Relaxed surfaces of RuIr3Si4Na4 (P-42m)

Miller indices refer to the conventional cell with roughly a = 5.8 Å, c = 6.6 Å. A slab's termination, or an adsorbate's site, needn't be the most stable one. Unless it was free, the lattice is the bulk crystal's, which may come from another functional.

A (001) slab (6 Ir, 8 Na, 2 Ru and 8 Si atoms), relaxed in r2SCAN:
24
Lattice="5.8056 0 0 0 5.8056 0 0 0 26.3337" pbc="T T F"
Na 1.457 1.457 7.461
Na 4.348 4.348 7.461
Si 4.369 1.437 8.587
Si 1.437 4.369 8.587
Ru 0 0 9.757
Ir 2.903 0 9.763
Ir 0 2.903 9.763
Ir 2.903 2.903 9.764
Si 1.435 1.435 10.951
Si 4.371 4.371 10.951
Na 4.351 1.455 12.125
Na 1.455 4.351 12.125
Na 1.455 1.455 14.209
Na 4.351 4.351 14.209
Si 4.371 1.435 15.383
Si 1.435 4.371 15.383
Ru 0 0 16.576
Ir 2.903 0 16.571
Ir 0 2.903 16.571
Ir 2.903 2.903 16.57
Si 1.437 1.437 17.747
Si 4.369 4.369 17.747
Na 4.348 1.457 18.873
Na 1.457 4.348 18.873

A (001) slab with H added as an adsorbate (1 H, 12 Ir, 16 Na, 4 Ru and 16 Si atoms), relaxed in r2SCAN with the first 24 atoms held:
49
Lattice="5.8056 5.8056 0 -5.8056 5.8056 0 0 0 26.3337" pbc="T T F"
Na 1.457 1.457 6.211
Na -1.457 4.348 6.211
Na 4.348 4.348 6.211
Na 1.457 7.263 6.211
Si -1.437 1.437 7.337
Si -4.369 4.369 7.337
Si 1.437 4.369 7.337
Si -1.437 7.243 7.337
Ru 0 0 8.507
Ir -2.903 2.903 8.514
Ir 0 2.903 8.513
Ir 2.903 2.903 8.514
Ir -2.903 5.806 8.513
Ru 0 5.806 8.507
Ir 2.903 5.806 8.513
Ir 0 8.708 8.513
Si 1.435 1.435 9.701
Si -1.435 4.371 9.701
Si 4.371 4.371 9.701
Si 1.435 7.241 9.701
Na -1.455 1.455 10.875
Na -4.351 4.351 10.875
Na 1.455 4.351 10.875
Na -1.455 7.26 10.875
Na 1.456 1.456 12.929
Na 1.455 7.26 12.927
Na 4.35 4.35 12.962
Na -1.454 4.352 12.961
Si -1.431 1.433 14.132
Si -4.373 4.375 14.132
Si 1.437 4.37 14.124
Si -1.435 7.243 14.124
Ru 0.008 0.008 15.32
Ir 0.016 2.89 15.322
Ir 2.897 2.897 15.31
Ir -2.916 5.822 15.322
Ru 0.017 5.822 15.317
Ir 2.897 5.812 15.31
Ir 0.007 8.702 15.31
Ir 2.888 8.693 15.312
Si -1.437 4.369 16.412
Si 1.438 1.438 16.54
Si 4.369 4.369 16.477
Si 1.437 7.242 16.533
Na 1.492 4.351 17.616
Na 4.346 7.237 17.618
Na -1.454 7.298 17.616
Na 1.431 10.151 17.618
H -1.514 4.292 17.974

A (001) slab with CO added as an adsorbate (1 C, 12 Ir, 16 Na, 1 O, 4 Ru and 16 Si atoms), relaxed in r2SCAN with the first 24 atoms held:
50
Lattice="5.8056 5.8056 0 -5.8056 5.8056 0 0 0 26.3337" pbc="T T F"
Na 1.457 1.457 6.211
Na -1.457 4.348 6.211
Na 4.348 4.348 6.211
Na 1.457 7.263 6.211
Si -1.437 1.437 7.337
Si -4.369 4.369 7.337
Si 1.437 4.369 7.337
Si -1.437 7.243 7.337
Ru 0 0 8.507
Ir -2.903 2.903 8.514
Ir 0 2.903 8.513
Ir 2.903 2.903 8.514
Ir -2.903 5.806 8.513
Ru 0 5.806 8.507
Ir 2.903 5.806 8.513
Ir 0 8.708 8.513
Si 1.435 1.435 9.701
Si -1.435 4.371 9.701
Si 4.371 4.371 9.701
Si 1.435 7.241 9.701
Na -1.455 1.455 10.875
Na -4.351 4.351 10.875
Na 1.455 4.351 10.875
Na -1.455 7.26 10.875
Na 1.452 1.453 12.944
Na 1.448 7.261 12.935
Na -1.459 4.35 12.968
Na 4.347 4.351 12.952
Si -1.42 1.459 14.141
Si -4.349 4.385 14.141
Si 1.41 4.351 14.141
Si -1.452 7.214 14.151
Ru 0.013 0.016 15.322
Ir -2.903 2.907 15.334
Ir 2.878 2.883 15.319
Ru -0.006 5.797 15.339
Ir 2.885 5.819 15.27
Ir 0.013 8.696 15.272
Ir -0.001 2.9 15.364
Ir -2.91 5.804 15.367
Si 4.362 4.364 16.361
Si -1.439 4.367 16.535
Si 1.435 7.239 16.467
Si 1.431 1.433 16.558
Na 1.547 4.396 17.732
Na 4.3 7.207 17.692
Na -1.404 7.309 17.713
Na 1.366 10.093 17.731
C 4.213 4.345 18.436
O -0.783 9.545 19.1
